Relaxed crystal structures

SnNb8O21 (P2/c), relaxed in r2SCAN:
{"group": "P2/c", "cell": {"a": 27.165, "b": 4.894, "c": 5.58, "beta": 91.98}, "sites": [["Sn", "2f", 0.5, 0.2267, 0.25], ["Nb", "4g", 0.064, 0.2423, 0.341], ["Nb", "4g", 0.164, 0.2578, 0.9862], ["Nb", "4g", 0.292, 0.7421, 0.6672], ["Nb", "4g", 0.3926, 0.7591, 0.3178], ["O", "2e", 0, 0.1057, 0.25], ["O", "4g", 0.0501, 0.5546, 0.0985], ["O", "4g", 0.0937, 0.0698, 0.0065], ["O", "4g", 0.1343, 0.4303, 0.3206], ["O", "4g", 0.1779, 0.9456, 0.2287], ["O", "4g", 0.228, 0.3952, 0.0771], ["O", "4g", 0.2779, 0.0522, 0.4228], ["O", "4g", 0.3222, 0.5663, 0.3359], ["O", "4g", 0.3621, 0.9342, 0.6441], ["O", "4g", 0.4091, 0.4565, 0.5634], ["O", "4g", 0.454, 0.9182, 0.4044]]}

PbNb8O21 (P2/c), relaxed in r2SCAN:
{"group": "P2/c", "cell": {"a": 27.17, "b": 4.904, "c": 5.592, "beta": 91.8}, "sites": [["Pb", "2f", 0.5, 0.2545, 0.25], ["Nb", "4g", 0.064, 0.2428, 0.34], ["Nb", "4g", 0.1637, 0.2573, 0.9824], ["Nb", "4g", 0.2916, 0.7425, 0.6613], ["Nb", "4g", 0.392, 0.7599, 0.308], ["O", "2e", 0, 0.1069, 0.25], ["O", "4g", 0.0501, 0.5542, 0.097], ["O", "4g", 0.0935, 0.0694, 0.0047], ["O", "4g", 0.1341, 0.4307, 0.3176], ["O", "4g", 0.1776, 0.946, 0.2255], ["O", "4g", 0.2276, 0.3944, 0.0724], ["O", "4g", 0.2776, 0.0508, 0.4158], ["O", "4g", 0.3219, 0.564, 0.3304], ["O", "4g", 0.3616, 0.9334, 0.6358], ["O", "4g", 0.4097, 0.4536, 0.5527], ["O", "4g", 0.4528, 0.9091, 0.3954]]}

SnTa4Nb4O21 (P2/c), relaxed in r2SCAN:
{"group": "P2/c", "cell": {"a": 27.254, "b": 4.881, "c": 5.555, "beta": 92.27}, "sites": [["Sn", "2f", 0.5, 0.228, 0.25], ["Ta", "4g", 0.0642, 0.246, 0.3236], ["Nb", "4g", 0.1643, 0.2577, 0.9842], ["Ta", "4g", 0.2922, 0.7459, 0.6493], ["Nb", "4g", 0.3929, 0.7589, 0.3148], ["O", "2e", 0, 0.1036, 0.25], ["O", "4g", 0.0506, 0.5526, 0.0926], ["O", "4g", 0.0937, 0.0687, 0.0038], ["O", "4g", 0.1346, 0.4285, 0.3177], ["O", "4g", 0.1782, 0.9445, 0.2252], ["O", "4g", 0.2281, 0.3962, 0.0749], ["O", "4g", 0.2785, 0.0509, 0.4169], ["O", "4g", 0.3222, 0.5653, 0.3325], ["O", "4g", 0.3625, 0.9321, 0.6407], ["O", "4g", 0.4094, 0.4549, 0.5586], ["O", "4g", 0.4541, 0.9181, 0.4029]]}

Bi5Nb3O16 (P2), relaxed in r2SCAN:
{"group": "P2", "cell": {"a": 5.033, "b": 5.725, "c": 11.804, "beta": 89.42}, "sites": [["Bi", "1a", 0, 0.605, 0], ["Nb", "1c", 0.5, 0.1039, 0], ["Nb", "1d", 0.5, 0.3164, 0.5], ["Nb", "1b", 0, 0.8149, 0.5], ["Bi", "2e", 0.9686, 0.2148, 0.7448], ["Bi", "2e", 0.5274, 0.7207, 0.7496], ["O", "2e", 0.6777, 0.0463, 0.8515], ["O", "2e", 0.8362, 0.5505, 0.8398], ["O", "2e", 0.8339, 0.8877, 0.6496], ["O", "2e", 0.6579, 0.3808, 0.6517], ["O", "2e", 0.7551, 0.1104, 0.4453], ["O", "2e", 0.7479, 0.6088, 0.4452], ["O", "2e", 0.7322, 0.838, 0.0683], ["O", "2e", 0.7461, 0.3274, 0.0584]]}

BiNb2SbO8 (P21), relaxed in r2SCAN:
{"group": "P2_1", "cell": {"a": 4.983, "b": 11.808, "c": 5.634, "beta": 90.76}, "sites": [["Sb", "2a", 0.9411, 0.998, 0.9764], ["Bi", "2a", 0.5233, 1.0081, 0.4797], ["Nb", "2a", 0.9935, 0.2537, 0.3925], ["Nb", "2a", 0.506, 0.2532, 0.8966], ["O", "2a", 0.8404, 0.1046, 0.3199], ["O", "2a", 0.6661, 0.1019, 0.8262], ["O", "2a", 0.2839, 0.2058, 0.1297], ["O", "2a", 0.2441, 0.2043, 0.6197], ["O", "2a", 0.7942, 0.3082, 0.0806], ["O", "2a", 0.7288, 0.3137, 0.5845], ["O", "2a", 0.1689, 0.4107, 0.3365], ["O", "2a", 0.3386, 0.41, 0.8523]]}
